Relaxed structures from a DFT study of these cases:
- an N dangling bond (backed by two Si) with added H near the interface of Si2N2O on Si(001)
- an N dangling bond (backed by two Si) near the interface of Si2N2O on Si(001)

They can include metastable forms and reference structures, such as a clean host or a free molecule. Learned potentials proposed many of the starting structures, and made any amorphous part.

A periodic cell (H8N50O25Si161, charge +1, net moment 1 μB), relaxed in r2SCAN:
244
Lattice="11.5491 0 0 0 11.5491 0 -0.0578 0.2343 28.0609" pbc="T T T"
O 7.366 7.477 0.1
N 11.332 0.232 0.164
N 3.508 3.335 0.357
Si 9.498 3.912 0.712
Si 6.546 11.485 0.667
Si 1.387 0.335 0.889
Si 5.109 3.702 0.915
Si 5.903 7.632 0.863
Si 1.37 7.769 0.905
Si 9.706 0.099 0.979
Si 10.482 7.808 0.988
Si 2.082 4.025 1.138
Si 1.904 9.81 2.035
Si 5.821 1.812 2.099
Si 9.627 5.87 2.075
Si 5.97 9.646 2.095
Si 9.53 2.064 2.244
Si 5.592 5.711 2.182
Si 9.762 9.676 2.247
Si 1.677 2.088 2.408
Si 1.927 5.982 2.363
Si 7.649 5.814 3.443
Si 3.904 9.76 3.372
Si 3.813 1.919 3.478
Si 7.629 1.991 3.586
Si 11.477 5.778 3.594
Si 7.791 9.621 3.566
Si 0.098 9.751 3.611
Si 11.364 2.045 3.737
Si 3.833 5.931 3.685
Si 3.833 0.048 4.878
Si 3.837 3.882 4.863
Si 7.672 3.938 4.895
Si 7.686 7.706 4.907
Si 11.537 7.769 4.911
Si 3.87 7.899 4.909
Si 7.702 11.585 4.907
Si 11.515 0.079 5.007
Si 11.479 3.949 5.045
Si 5.742 3.938 6.249
Si 1.93 0.076 6.289
Si 5.759 0.065 6.252
Si 1.933 3.898 6.266
Si 9.544 3.939 6.333
Si 1.927 7.79 6.265
Si 5.771 7.807 6.294
Si 9.607 7.754 6.291
Si 9.581 11.6 6.329
Si 1.925 2 7.647
Si 5.758 2.009 7.611
Si 1.942 5.832 7.605
Si 5.736 5.847 7.632
Si 1.901 9.703 7.649
Si 9.582 1.998 7.662
Si 9.588 5.845 7.683
Si 5.764 9.728 7.659
Si 9.579 9.68 7.678
Si -0.016 2.007 8.99
Si 3.843 2.023 9
Si 7.658 2.011 9.01
Si 0.012 5.806 8.973
Si 3.823 5.825 9.009
Si 7.651 5.84 9.02
Si -0.018 9.696 9.012
Si 3.83 9.719 9.016
Si 7.66 9.727 9.048
Si 0.007 7.727 10.313
Si 3.827 7.762 10.33
Si -0.015 0.098 10.356
Si 3.831 0.12 10.375
Si 7.661 0.123 10.404
Si -0.003 3.907 10.39
Si 3.817 3.914 10.411
Si 7.662 3.909 10.405
Si 7.645 7.77 10.351
Si 9.615 7.734 11.626
Si 9.619 0.117 11.719
Si 1.9 0.159 11.734
Si 5.724 7.735 11.705
Si 1.915 7.763 11.69
Si 5.731 0.136 11.773
Si 1.893 3.906 11.809
Si 5.735 3.891 11.784
Si 9.613 3.901 11.753
Si 9.626 9.662 12.934
Si 9.575 5.868 13.048
Si 1.889 9.728 12.973
Si 5.693 9.684 12.988
Si 5.745 5.825 13.108
Si 1.926 5.88 13.111
Si 5.72 2.025 13.25
Si 9.661 1.993 13.17
Si 1.897 2.006 13.253
Si 7.677 9.581 14.197
Si 3.769 9.713 14.339
Si 11.517 9.82 14.306
Si 11.489 5.993 14.383
Si 7.737 1.958 14.515
Si 3.853 5.808 14.508
Si 7.679 5.789 14.457
Si -0.023 2.044 14.675
Si 3.793 2.002 14.705
Si 7.663 11.399 15.596
Si 3.758 7.813 15.709
Si 7.563 7.77 15.708
Si 11.504 7.967 15.706
Si 0.038 4.187 15.833
Si 7.815 3.907 15.894
Si 3.795 11.462 15.904
Si 11.449 11.514 15.94
Si 3.819 4.015 16.089
Si 9.485 8.276 16.921
Si 5.843 10.729 16.893
Si 5.617 8.219 17.049
Si 1.854 7.878 17.09
Si 5.905 3.692 17.235
Si 9.383 11.181 17.158
Si 9.764 4.405 17.28
Si 1.82 4.65 17.332
Si 1.835 11.121 17.26
O 9.303 1.064 17.995
N 1.7 6.313 18.032
N 1.912 9.457 17.978
N 9.119 9.64 18.052
N 6.099 2.225 18.273
H 10.102 3.417 18.324
O 5.397 7.278 18.425
O 1.498 3.518 18.493
Si 9.866 6.526 18.492
H 7.573 6.786 18.491
N 1.938 0.673 18.604
N 6.341 4.733 18.623
Si 6.165 0.523 18.732
N 8.348 7.211 18.98
Si 1.737 2.217 19.424
Si 8.865 1.481 19.491
Si 6.668 3.297 19.512
Si 5.505 5.989 19.451
Si 8.307 8.893 19.481
N 11.044 7.065 19.638
N 4.87 11.227 19.604
Si 3.327 0.355 19.712
Si 1.153 6.566 19.69
Si 1.668 9.469 19.684
N 7.519 0.487 19.865
O 6.817 9.391 19.904
N 3.387 2.064 19.957
N 8.262 3.037 19.974
N 4.108 5.15 19.993
O 0.084 9.665 20.014
N 2.119 7.925 20.339
O 10.143 1.178 20.437
N 2.528 10.639 20.602
Si 4.129 3.419 20.665
Si 10.861 8.425 20.728
Si 5.519 10.02 20.749
O 5.725 3.151 20.842
N 1.344 5.324 20.79
O 6.3 6.496 20.815
N 0.821 2.496 20.937
N 9.231 8.774 20.923
Si 3.007 5.479 21.254
N 4.743 8.594 21.423
Si 7.515 0.34 21.587
Si 10.861 2.071 21.594
Si 8.45 3.277 21.698
O 10.063 3.502 21.788
Si 1.348 3.905 21.793
Si 3.095 8.139 21.814
N 3.066 3.884 21.874
N 6.048 11.14 21.982
H 7.705 4.443 22.146
Si 5.931 7.451 22.1
O -0.014 8.204 22.183
Si 2.435 10.789 22.279
N 8.742 10.976 22.318
N 8.058 1.77 22.483
N 3.063 6.591 22.52
Si 8.694 9.294 22.481
O 3.631 0.198 22.689
N 7.176 8.491 22.737
O 1.087 11.43 22.84
N 2.61 9.271 22.988
Si 5.146 0.335 23.211
N 10.766 1.424 23.213
Si 9.155 0.713 23.406
N 5.181 2.047 23.374
H 6.062 2.54 23.44
N 0.816 4.264 23.436
N 5.394 6.39 23.457
H 6.785 8.847 23.611
Si 11.11 8.076 23.751
Si 0.827 1.089 23.893
O 7.955 6.072 23.858
N 10.542 6.501 23.93
N 9.744 9.127 23.908
N 2.212 2.13 23.955
Si 3.789 5.981 23.996
Si 3.886 2.612 24.301
N 3.505 4.32 24.438
Si 11.324 5.104 24.423
Si 6.537 5.968 24.608
Si 2.207 9.368 24.646
Si 1.9 3.683 24.672
Si 9.217 5.946 24.818
N 0.892 8.222 24.841
N 5.405 11.357 24.805
H 1.794 10.706 24.947
N 8.525 11.563 24.893
N 9.879 4.354 25.008
H 5.219 10.41 25.107
O 6.559 4.465 25.214
Si 9.213 10.035 25.278
N 3.221 6.793 25.409
O 0.577 0.719 25.453
O 3.466 9.305 25.739
O 6.441 7.109 25.774
N 0.68 5.536 25.869
Si 1.523 6.987 25.875
N 4.134 2.077 25.967
Si 5.42 0.969 26.068
N 6.865 1.951 26.134
O 8.084 9.189 26.101
O 8.926 6.686 26.236
N 9.797 1.738 26.311
N 1.639 3.242 26.335
O 10.422 10.492 26.274
Si 8.261 0.98 26.361
Si 9.765 3.434 26.438
Si 10.983 0.481 26.54
Si 6.878 3.62 26.591
Si 7.707 7.703 26.602
Si 3.561 7.952 26.653
Si 2.948 2.434 27.144
Si 0.801 4.422 27.257
N 8.373 3.882 27.357
N 1.997 7.677 27.39
O 5.452 11.649 27.453
O 5.784 4.235 27.569
H 10.024 8.188 27.637
N 10.791 3.983 27.689
O 4.726 8.03 27.732
O 2.414 1.014 27.786
N 8.147 0.287 27.996

A periodic cell (H8N50O25Si161, charge +2), relaxed in r2SCAN:
244
Lattice="11.5491 0 0 0 11.5491 0 -0.0578 0.2343 28.0609" pbc="T T T"
O 7.368 7.484 0.106
N 11.332 0.238 0.168
N 3.502 3.341 0.36
Si 9.497 3.918 0.704
Si 6.55 11.49 0.659
Si 1.386 0.342 0.884
Si 5.101 3.701 0.917
Si 5.902 7.635 0.855
Si 1.374 7.773 0.899
Si 9.709 0.105 0.974
Si 10.483 7.815 0.989
Si 2.076 4.034 1.129
Si 1.906 9.813 2.043
Si 5.817 1.813 2.115
Si 9.631 5.874 2.08
Si 5.967 9.65 2.1
Si 9.534 2.074 2.25
Si 5.6 5.715 2.188
Si 9.767 9.68 2.253
Si 1.684 2.098 2.415
Si 1.931 5.988 2.366
Si 7.655 5.817 3.443
Si 3.906 9.766 3.373
Si 3.815 1.916 3.486
Si 7.634 1.992 3.588
Si 11.481 5.784 3.595
Si 7.793 9.628 3.563
Si 0.103 9.757 3.615
Si 11.369 2.045 3.739
Si 3.838 5.931 3.685
Si 3.842 0.047 4.892
Si 3.84 3.886 4.875
Si 7.677 3.944 4.902
Si 7.694 7.708 4.91
Si -0.007 7.771 4.92
Si 3.874 7.901 4.914
Si 7.708 11.585 4.915
Si 11.524 0.082 5.018
Si 11.487 3.956 5.052
Si 1.939 0.077 6.298
Si 5.769 0.069 6.258
Si 9.588 0.053 6.335
Si 1.939 3.897 6.275
Si 5.753 3.939 6.252
Si 9.55 3.937 6.335
Si 1.934 7.792 6.269
Si 5.78 7.81 6.292
Si 9.612 7.759 6.293
Si 5.769 2.013 7.616
Si 1.947 5.836 7.614
Si 5.745 5.851 7.634
Si 1.934 1.998 7.657
Si 9.592 1.999 7.67
Si 9.597 5.849 7.685
Si 1.912 9.702 7.656
Si 5.775 9.728 7.662
Si 9.589 9.682 7.683
Si -0.008 2.008 8.995
Si 3.861 2.029 8.999
Si 7.668 2.014 9.015
Si 0.017 5.806 8.977
Si 3.836 5.824 9.011
Si 7.659 5.837 9.022
Si -0.009 9.698 9.015
Si 3.844 9.722 9.016
Si 7.671 9.728 9.05
Si 0.014 7.73 10.313
Si 3.839 7.764 10.329
Si -0.005 0.099 10.357
Si 3.85 0.125 10.366
Si 7.672 0.121 10.405
Si 0.003 3.907 10.391
Si 3.826 3.912 10.413
Si 7.67 3.911 10.409
Si 7.659 7.772 10.351
Si 9.626 7.731 11.63
Si 9.629 0.116 11.722
Si 1.926 0.177 11.715
Si 5.738 7.727 11.706
Si 1.925 7.767 11.684
Si 5.744 0.133 11.775
Si 1.902 3.911 11.806
Si 5.744 3.888 11.789
Si 9.623 3.901 11.756
Si 9.641 9.662 12.934
Si 1.917 9.751 12.936
Si 5.715 9.679 12.988
Si 5.759 5.82 13.111
Si 1.93 5.881 13.104
Si 9.583 5.864 13.05
Si 1.9 2.01 13.247
Si 5.727 2.015 13.249
Si 9.664 1.993 13.168
Si 7.698 9.553 14.21
Si 3.779 9.706 14.332
Si 0.017 9.843 14.271
Si 11.501 6.004 14.384
Si 7.744 1.947 14.525
Si 3.856 5.809 14.503
Si 7.689 5.777 14.466
Si 3.793 2.002 14.704
Si -0.019 2.055 14.682
Si 7.664 11.382 15.59
Si 3.77 7.81 15.708
Si 7.608 7.752 15.728
Si -0.027 8.011 15.654
Si 0.009 4.2 15.837
Si 7.825 3.893 15.903
Si 3.801 11.456 15.894
Si 11.442 11.515 15.921
Si 3.812 4.016 16.081
Si 9.569 8.228 16.921
Si 5.846 10.712 16.893
Si 5.638 8.197 17.049
Si 1.85 7.878 17.081
Si 5.899 3.683 17.233
Si 9.38 11.123 17.176
Si 9.751 4.41 17.321
Si 1.802 4.659 17.332
Si 1.824 11.117 17.258
O 9.296 1.016 17.994
N 1.683 6.32 18.023
N 1.902 9.457 17.968
N 9.114 9.593 18.048
N 6.094 2.214 18.261
H 10.113 3.345 18.278
O 5.38 7.268 18.422
O 1.496 3.515 18.482
Si 9.816 6.565 18.487
H 7.557 6.776 18.515
N 1.933 0.67 18.593
N 6.326 4.72 18.617
Si 6.162 0.515 18.73
N 8.291 7.144 19.104
Si 1.73 2.216 19.417
Si 8.862 1.468 19.484
Si 6.662 3.286 19.506
Si 5.495 5.978 19.45
Si 8.288 8.834 19.495
N 4.863 11.221 19.593
Si 3.322 0.352 19.706
Si 1.125 6.569 19.691
N 11.027 7.062 19.65
Si 1.659 9.467 19.683
N 7.509 0.486 19.865
N 3.379 2.059 19.948
O 6.808 9.39 19.9
N 8.259 3.028 19.96
N 4.091 5.136 19.973
O 0.078 9.667 20.01
N 2.112 7.923 20.333
O 10.138 1.171 20.434
N 2.522 10.64 20.597
Si 4.12 3.416 20.655
Si 10.853 8.424 20.726
Si 5.515 10.015 20.744
O 5.716 3.141 20.834
N 1.338 5.32 20.781
O 6.246 6.473 20.837
N 0.816 2.493 20.931
N 9.231 8.787 20.933
Si 3.001 5.475 21.241
N 4.732 8.6 21.426
Si 7.505 0.342 21.585
Si 10.855 2.069 21.587
Si 8.448 3.281 21.683
O 10.061 3.501 21.78
Si 1.341 3.906 21.784
Si 3.086 8.137 21.808
N 3.06 3.88 21.869
N 6.036 11.142 21.977
H 7.702 4.449 22.127
Si 5.915 7.453 22.104
O -0.013 8.218 22.185
Si 2.428 10.786 22.275
N 8.725 10.979 22.328
N 8.052 1.776 22.477
N 3.06 6.587 22.512
Si 8.685 9.295 22.48
O 3.621 0.195 22.698
N 7.163 8.496 22.736
O 1.079 11.426 22.838
N 2.602 9.268 22.985
Si 5.139 0.332 23.208
N 10.761 1.427 23.211
Si 9.147 0.72 23.4
N 5.18 2.043 23.377
H 6.059 2.543 23.408
N 0.81 4.265 23.433
N 5.383 6.401 23.472
H 6.752 8.884 23.587
Si 11.106 8.086 23.746
Si 0.821 1.088 23.886
O 7.947 6.079 23.866
N 10.539 6.508 23.929
N 9.736 9.13 23.914
N 2.209 2.126 23.955
Si 3.78 5.981 23.99
Si 3.884 2.614 24.292
N 3.5 4.32 24.436
Si 11.319 5.109 24.416
Si 6.529 5.979 24.615
Si 2.205 9.373 24.642
Si 1.897 3.679 24.66
Si 9.214 5.957 24.817
N 0.885 8.233 24.846
N 5.403 11.357 24.806
H 1.805 10.714 24.947
N 8.526 11.571 24.898
N 9.874 4.362 25.01
H 5.208 10.412 25.111
O 6.551 4.474 25.225
Si 9.209 10.039 25.279
N 3.209 6.789 25.41
O 0.574 0.723 25.452
O 3.466 9.304 25.739
O 6.436 7.113 25.79
N 0.665 5.548 25.873
Si 1.513 6.995 25.871
N 4.133 2.083 25.965
Si 5.418 0.974 26.06
N 6.865 1.956 26.142
O 8.082 9.202 26.116
O 8.928 6.696 26.241
N 9.796 1.746 26.325
N 1.636 3.251 26.331
O 10.414 10.498 26.288
Si 8.261 0.986 26.354
Si 9.764 3.442 26.435
Si 10.98 0.485 26.534
Si 6.877 3.625 26.59
Si 7.708 7.712 26.602
Si 3.559 7.949 26.645
Si 2.946 2.443 27.133
Si 0.796 4.432 27.245
N 8.371 3.889 27.361
N 1.994 7.681 27.392
O 5.45 11.661 27.457
O 5.787 4.23 27.583
H 10.022 8.191 27.64
N 10.791 3.986 27.693
O 4.716 8.027 27.739
O 2.415 1.026 27.793
N 8.149 0.294 28.006

A periodic cell (H8N50O25Si161, charge +2), relaxed in r2SCAN:
244
Lattice="11.5491 0 0 0 11.5491 0 -0.0578 0.2343 28.0609" pbc="T T T"
O 7.372 7.463 0.101
N 11.332 0.216 0.166
N 3.512 3.319 0.364
Si 9.499 3.893 0.714
Si 6.549 11.465 0.669
Si 1.388 0.317 0.896
Si 5.115 3.687 0.916
Si 5.912 7.619 0.873
Si 1.367 7.754 0.91
Si 9.705 0.082 0.981
Si 10.477 7.794 0.992
Si 2.086 4.006 1.147
Si 1.897 9.794 2.041
Si 5.818 1.795 2.101
Si 9.618 5.854 2.075
Si 5.968 9.633 2.101
Si 9.521 2.047 2.247
Si 5.589 5.696 2.184
Si 9.754 9.661 2.251
Si 1.67 2.071 2.414
Si 1.919 5.967 2.367
Si 3.896 9.747 3.375
Si 3.806 1.905 3.482
Si 7.639 5.798 3.45
Si 7.62 1.977 3.592
Si 11.465 5.765 3.595
Si 7.784 9.61 3.575
Si 0.087 9.739 3.615
Si 11.353 2.033 3.739
Si 3.826 5.917 3.687
Si 3.82 3.869 4.867
Si 7.651 3.922 4.905
Si 7.669 7.693 4.912
Si 11.518 7.756 4.912
Si 3.856 7.887 4.91
Si 3.817 11.584 4.883
Si 7.684 11.573 4.916
Si 11.496 0.067 5.01
Si 11.458 3.938 5.046
Si 1.909 0.066 6.291
Si 5.737 0.053 6.261
Si 1.909 3.89 6.264
Si 5.718 3.921 6.263
Si 9.524 3.927 6.338
Si 9.588 7.742 6.294
Si 1.908 7.78 6.263
Si 5.752 7.795 6.298
Si 9.563 11.589 6.336
Si 1.891 1.994 7.645
Si 5.72 1.992 7.632
Si 1.913 5.825 7.603
Si 5.706 5.838 7.638
Si 1.874 9.692 7.648
Si 9.555 1.987 7.669
Si 9.562 5.835 7.686
Si 5.736 9.715 7.667
Si 9.554 9.668 7.682
Si 3.789 2.01 9.016
Si 7.63 1.998 9.018
Si 11.504 1.997 8.997
Si -0.015 5.801 8.975
Si 3.787 5.822 9.012
Si 7.623 5.832 9.022
Si 3.796 9.708 9.02
Si 11.505 9.685 9.016
Si 7.633 9.717 9.051
Si 11.523 7.718 10.32
Si 3.779 7.756 10.34
Si 3.76 0.1 10.389
Si 7.626 0.11 10.412
Si 11.498 0.086 10.36
Si 3.771 3.915 10.414
Si 7.628 3.903 10.405
Si 11.515 3.903 10.39
Si 7.611 7.762 10.354
Si 9.581 7.727 11.631
Si 9.59 0.104 11.727
Si 9.582 3.896 11.748
Si 1.869 7.749 11.714
Si 5.683 7.74 11.699
Si 1.83 0.105 11.78
Si 5.674 0.152 11.751
Si 1.852 3.902 11.82
Si 5.694 3.899 11.775
Si 9.574 9.648 12.95
Si 9.542 5.86 13.048
Si 5.599 9.708 12.951
Si 5.696 5.832 13.103
Si 1.875 5.873 13.14
Si 1.771 9.67 13.062
Si 1.878 1.99 13.245
Si 5.678 2.038 13.235
Si 9.639 1.99 13.161
Si 7.583 9.657 14.133
Si 3.707 9.715 14.346
Si 7.641 5.805 14.442
Si 11.429 5.957 14.42
Si 11.378 9.713 14.447
Si 7.704 1.992 14.484
Si 3.817 5.803 14.519
Si 3.769 2.002 14.706
Si 11.516 2.007 14.651
Si 7.359 7.839 15.584
Si 7.614 11.45 15.572
Si 3.668 7.814 15.705
Si 0.083 4.124 15.822
Si 7.796 3.931 15.88
Si 11.289 7.815 15.928
Si 3.763 11.468 15.905
Si 11.439 11.518 15.958
Si 3.83 4.007 16.097
Si 5.812 10.764 16.895
Si 9.1 8.399 16.982
Si 1.79 7.863 17.115
Si 5.516 8.257 17.055
Si 9.365 11.331 17.113
Si 9.801 4.367 17.224
Si 5.919 3.701 17.251
Si 1.851 4.624 17.344
Si 1.824 11.118 17.279
O 9.275 1.196 17.966
N 1.897 9.444 17.986
N 9.066 9.815 18.04
N 1.729 6.285 18.052
N 6.117 2.243 18.293
H 10.088 3.542 18.415
Si 10.098 6.476 18.411
H 7.776 6.83 18.387
O 5.437 7.289 18.422
O 1.505 3.506 18.506
N 8.591 7.43 18.53
N 1.95 0.665 18.622
N 6.385 4.754 18.628
Si 6.175 0.536 18.743
Si 1.755 2.209 19.44
Si 8.876 1.515 19.499
Si 6.692 3.315 19.529
Si 5.543 6.004 19.455
Si 8.365 9.028 19.468
N 11.11 7.054 19.627
N 4.892 11.223 19.62
Si 3.345 0.349 19.724
Si 1.232 6.546 19.717
Si 1.683 9.462 19.697
N 7.551 0.483 19.858
O 6.846 9.377 19.892
N 3.412 2.061 19.956
N 8.279 3.056 20.003
N 4.156 5.164 20.023
O 0.089 9.648 20.02
O 10.171 1.189 20.413
N 2.151 7.923 20.352
N 2.544 10.629 20.605
Si 4.158 3.409 20.679
Si 10.884 8.405 20.735
N 1.381 5.312 20.814
O 6.4 6.528 20.78
Si 5.543 10.012 20.759
O 5.754 3.154 20.855
N 9.235 8.717 20.898
N 0.848 2.488 20.95
Si 3.048 5.467 21.285
N 4.777 8.573 21.419
Si 7.548 0.326 21.585
Si 10.883 2.061 21.598
Si 8.471 3.266 21.732
O 10.086 3.491 21.8
Si 1.382 3.887 21.819
Si 3.13 8.133 21.832
N 3.101 3.87 21.888
N 6.084 11.126 21.986
Si 5.973 7.435 22.098
H 7.724 4.422 22.199
O -0.004 8.166 22.181
Si 2.464 10.783 22.286
N 8.788 10.953 22.288
N 8.088 1.745 22.485
N 3.084 6.588 22.54
Si 8.72 9.275 22.482
O 3.666 0.201 22.655
N 7.207 8.479 22.738
O 1.116 11.42 22.846
N 2.645 9.268 22.997
Si 5.172 0.329 23.212
N 10.79 1.403 23.208
Si 9.186 0.685 23.406
N 5.204 2.041 23.38
N 0.839 4.251 23.446
N 5.422 6.365 23.439
H 6.085 2.528 23.487
H 6.826 8.818 23.624
Si 11.13 8.051 23.762
Si 0.85 1.078 23.902
O 7.977 6.058 23.858
N 10.558 6.481 23.938
N 9.77 9.11 23.9
N 2.232 2.121 23.957
Si 3.815 5.97 24.013
Si 3.905 2.599 24.313
N 3.526 4.31 24.448
Si 11.342 5.084 24.434
Si 6.558 5.946 24.606
Si 1.92 3.673 24.691
Si 2.225 9.356 24.657
Si 9.233 5.923 24.827
N 0.917 8.2 24.837
N 5.409 11.34 24.802
N 8.537 11.535 24.88
N 9.896 4.332 25.01
H 1.798 10.69 24.953
H 5.223 10.39 25.1
O 6.575 4.442 25.208
Si 9.229 10.012 25.278
N 3.246 6.784 25.419
O 0.591 0.706 25.457
O 3.479 9.296 25.749
O 6.452 7.087 25.769
N 0.702 5.515 25.874
Si 1.544 6.967 25.883
N 4.143 2.058 25.975
Si 5.426 0.947 26.073
N 6.872 1.927 26.125
O 8.099 9.161 26.087
O 8.934 6.659 26.244
N 9.803 1.714 26.299
N 1.648 3.222 26.343
O 10.439 10.473 26.266
Si 8.267 0.956 26.356
Si 9.774 3.409 26.441
Si 10.994 0.463 26.543
Si 6.886 3.596 26.59
Si 7.716 7.681 26.605
Si 3.573 7.944 26.667
Si 2.956 2.414 27.157
Si 0.808 4.401 27.268
N 8.379 3.857 27.354
N 2.007 7.665 27.395
O 5.457 11.624 27.453
O 5.787 4.21 27.564
H 10.019 8.18 27.64
N 10.796 3.961 27.692
O 4.74 8.023 27.738
O 2.418 0.994 27.795
N 8.151 0.266 27.99

A periodic cell (H8N50O25Si161, charge +1, net moment 1 μB), relaxed in r2SCAN:
244
Lattice="11.5491 0 0 0 11.5491 0 -0.0578 0.2343 28.0609" pbc="T T T"
O 7.363 7.479 0.102
N 11.33 0.236 0.169
N 3.503 3.338 0.36
Si 9.496 3.916 0.71
Si 6.546 11.488 0.666
Si 1.385 0.339 0.889
Si 5.102 3.701 0.919
Si 5.899 7.633 0.86
Si 1.371 7.771 0.902
Si 9.706 0.103 0.979
Si 10.482 7.812 0.989
Si 2.076 4.029 1.134
Si 1.904 9.811 2.04
Si 5.818 1.812 2.109
Si 9.628 5.873 2.078
Si 5.967 9.647 2.097
Si 9.531 2.07 2.249
Si 5.594 5.713 2.187
Si 9.764 9.678 2.251
Si 1.679 2.093 2.413
Si 1.928 5.985 2.364
Si 7.651 5.817 3.444
Si 3.905 9.762 3.374
Si 3.813 1.918 3.484
Si 7.631 1.992 3.588
Si 11.478 5.781 3.595
Si 7.791 9.623 3.565
Si 0.1 9.753 3.614
Si 11.366 2.045 3.739
Si 3.833 5.931 3.687
Si 3.837 0.047 4.887
Si 3.838 3.885 4.871
Si 7.676 3.942 4.898
Si 7.69 7.707 4.911
Si -0.01 7.769 4.918
Si 3.872 7.9 4.913
Si 7.705 11.584 4.911
Si 11.519 0.08 5.014
Si 11.483 3.953 5.049
Si 5.75 3.939 6.249
Si 1.934 0.075 6.295
Si 5.765 0.066 6.256
Si 1.935 3.897 6.272
Si 9.547 3.938 6.335
Si 1.931 7.789 6.269
Si 5.776 7.807 6.295
Si 9.61 7.755 6.295
Si 9.585 11.6 6.333
Si 5.767 2.012 7.611
Si 1.945 5.833 7.612
Si 5.742 5.847 7.635
Si 1.929 1.998 7.653
Si 9.588 1.999 7.667
Si 9.594 5.846 7.687
Si 1.907 9.701 7.654
Si 5.77 9.727 7.662
Si 9.584 9.68 7.683
Si -0.012 2.005 8.995
Si 3.856 2.026 8.994
Si 7.664 2.011 9.014
Si 0.016 5.803 8.979
Si 3.831 5.821 9.012
Si 7.657 5.835 9.024
Si -0.012 9.695 9.017
Si 3.838 9.719 9.017
Si 7.666 9.725 9.051
Si 0.012 7.727 10.317
Si 3.834 7.76 10.329
Si -0.01 0.097 10.36
Si 3.844 0.127 10.363
Si 7.668 0.121 10.405
Si 0.002 3.903 10.394
Si 3.824 3.908 10.414
Si 7.669 3.907 10.411
Si 7.653 7.769 10.354
Si 9.622 7.73 11.633
Si 9.623 0.11 11.725
Si 1.921 0.17 11.718
Si 5.731 7.726 11.707
Si 1.924 7.763 11.688
Si 5.736 0.132 11.771
Si 1.901 3.903 11.811
Si 5.742 3.885 11.79
Si 9.621 3.897 11.76
Si 1.913 9.747 12.944
Si 9.633 9.659 12.941
Si 5.705 9.68 12.984
Si 5.756 5.819 13.113
Si 1.93 5.875 13.108
Si 9.581 5.862 13.055
Si 9.663 1.987 13.173
Si 1.897 2.002 13.255
Si 5.727 2.013 13.251
Si 7.68 9.542 14.207
Si 3.777 9.702 14.335
Si 0.011 9.831 14.277
Si 11.502 5.995 14.386
Si 7.742 1.943 14.527
Si 3.857 5.806 14.507
Si 7.687 5.777 14.47
Si -0.024 2.047 14.688
Si 3.795 1.993 14.706
Si 7.663 11.372 15.588
Si 7.604 7.749 15.733
Si 3.783 7.809 15.714
Si -0.018 8.001 15.66
Si 0.006 4.195 15.845
Si 7.828 3.891 15.904
Si 3.804 11.448 15.902
Si 11.443 11.502 15.932
Si 3.814 4.009 16.082
Si 9.565 8.225 16.908
Si 5.851 10.697 16.895
Si 1.86 7.872 17.082
Si 5.654 8.18 17.063
Si 5.902 3.675 17.229
Si 9.372 11.123 17.169
Si 9.746 4.422 17.324
Si 1.804 4.652 17.328
Si 1.829 11.112 17.257
O 9.293 1.014 17.995
N 1.694 6.312 18.025
N 1.907 9.452 17.973
N 9.107 9.593 18.046
N 6.094 2.2 18.259
H 10.095 3.351 18.281
O 5.323 7.272 18.429
O 1.498 3.512 18.486
Si 9.777 6.584 18.467
N 1.936 0.667 18.596
N 6.315 4.7 18.621
Si 6.163 0.503 18.726
N 8.265 7.158 19.085
Si 1.733 2.212 19.417
Si 5.507 5.982 19.424
Si 8.859 1.465 19.483
Si 6.652 3.27 19.504
Si 8.304 8.851 19.479
N 11.027 7.049 19.643
N 4.864 11.216 19.598
Si 3.323 0.349 19.707
Si 1.122 6.561 19.685
Si 1.659 9.46 19.683
N 7.508 0.483 19.87
H 7.917 6.676 19.91
O 6.82 9.391 19.921
N 3.38 2.058 19.955
N 8.252 3.024 19.963
N 4.113 5.141 19.994
O 0.079 9.66 20.018
N 2.112 7.917 20.336
O 10.135 1.171 20.438
N 2.522 10.636 20.599
Si 4.125 3.415 20.661
Si 10.851 8.408 20.72
Si 5.518 10.013 20.745
O 5.718 3.124 20.841
N 1.345 5.316 20.78
O 6.278 6.478 20.828
N 0.816 2.491 20.933
N 9.232 8.791 20.942
Si 3.005 5.475 21.243
N 4.734 8.592 21.428
Si 7.501 0.341 21.588
Si 10.854 2.07 21.588
Si 8.442 3.273 21.682
O 10.055 3.5 21.782
Si 1.345 3.904 21.783
Si 3.083 8.133 21.807
N 3.063 3.879 21.874
N 6.034 11.139 21.983
H 7.701 4.447 22.122
Si 5.914 7.455 22.107
O -0.015 8.205 22.184
Si 2.425 10.784 22.275
N 8.721 10.983 22.334
N 8.045 1.776 22.484
N 3.057 6.585 22.517
Si 8.689 9.299 22.483
O 3.617 0.191 22.705
N 7.17 8.486 22.744
O 1.077 11.424 22.84
N 2.601 9.265 22.985
Si 5.136 0.328 23.212
N 10.758 1.427 23.212
Si 9.143 0.721 23.405
N 5.176 2.04 23.381
H 6.055 2.538 23.415
N 0.81 4.263 23.433
N 5.384 6.392 23.464
H 6.777 8.839 23.619
Si 11.105 8.082 23.745
Si 0.818 1.086 23.888
O 7.948 6.067 23.863
N 10.536 6.504 23.931
N 9.738 9.131 23.916
N 2.205 2.125 23.958
Si 3.778 5.978 23.991
Si 3.88 2.611 24.296
N 3.499 4.318 24.44
Si 11.32 5.106 24.418
Si 6.528 5.971 24.611
Si 2.204 9.369 24.641
Si 1.894 3.678 24.664
Si 9.213 5.95 24.819
N 0.885 8.227 24.845
N 5.402 11.356 24.81
H 1.8 10.709 24.947
N 8.524 11.571 24.902
N 9.874 4.357 25.011
H 5.214 10.409 25.114
O 6.549 4.47 25.224
Si 9.209 10.039 25.281
N 3.212 6.788 25.41
O 0.57 0.719 25.452
O 3.463 9.302 25.738
O 6.436 7.112 25.779
N 0.668 5.543 25.872
Si 1.514 6.991 25.872
N 4.13 2.079 25.968
Si 5.416 0.972 26.065
N 6.862 1.954 26.143
O 8.079 9.197 26.111
O 8.923 6.691 26.239
N 9.794 1.744 26.325
N 1.633 3.246 26.334
O 10.413 10.495 26.288
Si 8.259 0.984 26.362
Si 9.762 3.439 26.439
Si 10.979 0.483 26.54
Si 6.875 3.623 26.594
Si 7.704 7.708 26.601
Si 3.557 7.948 26.648
Si 2.944 2.439 27.139
Si 0.796 4.429 27.251
N 8.37 3.887 27.361
N 1.993 7.678 27.391
O 5.449 11.656 27.457
O 5.784 4.234 27.58
H 10.021 8.189 27.639
N 10.789 3.987 27.693
O 4.718 8.026 27.735
O 2.411 1.02 27.791
N 8.145 0.291 28.005
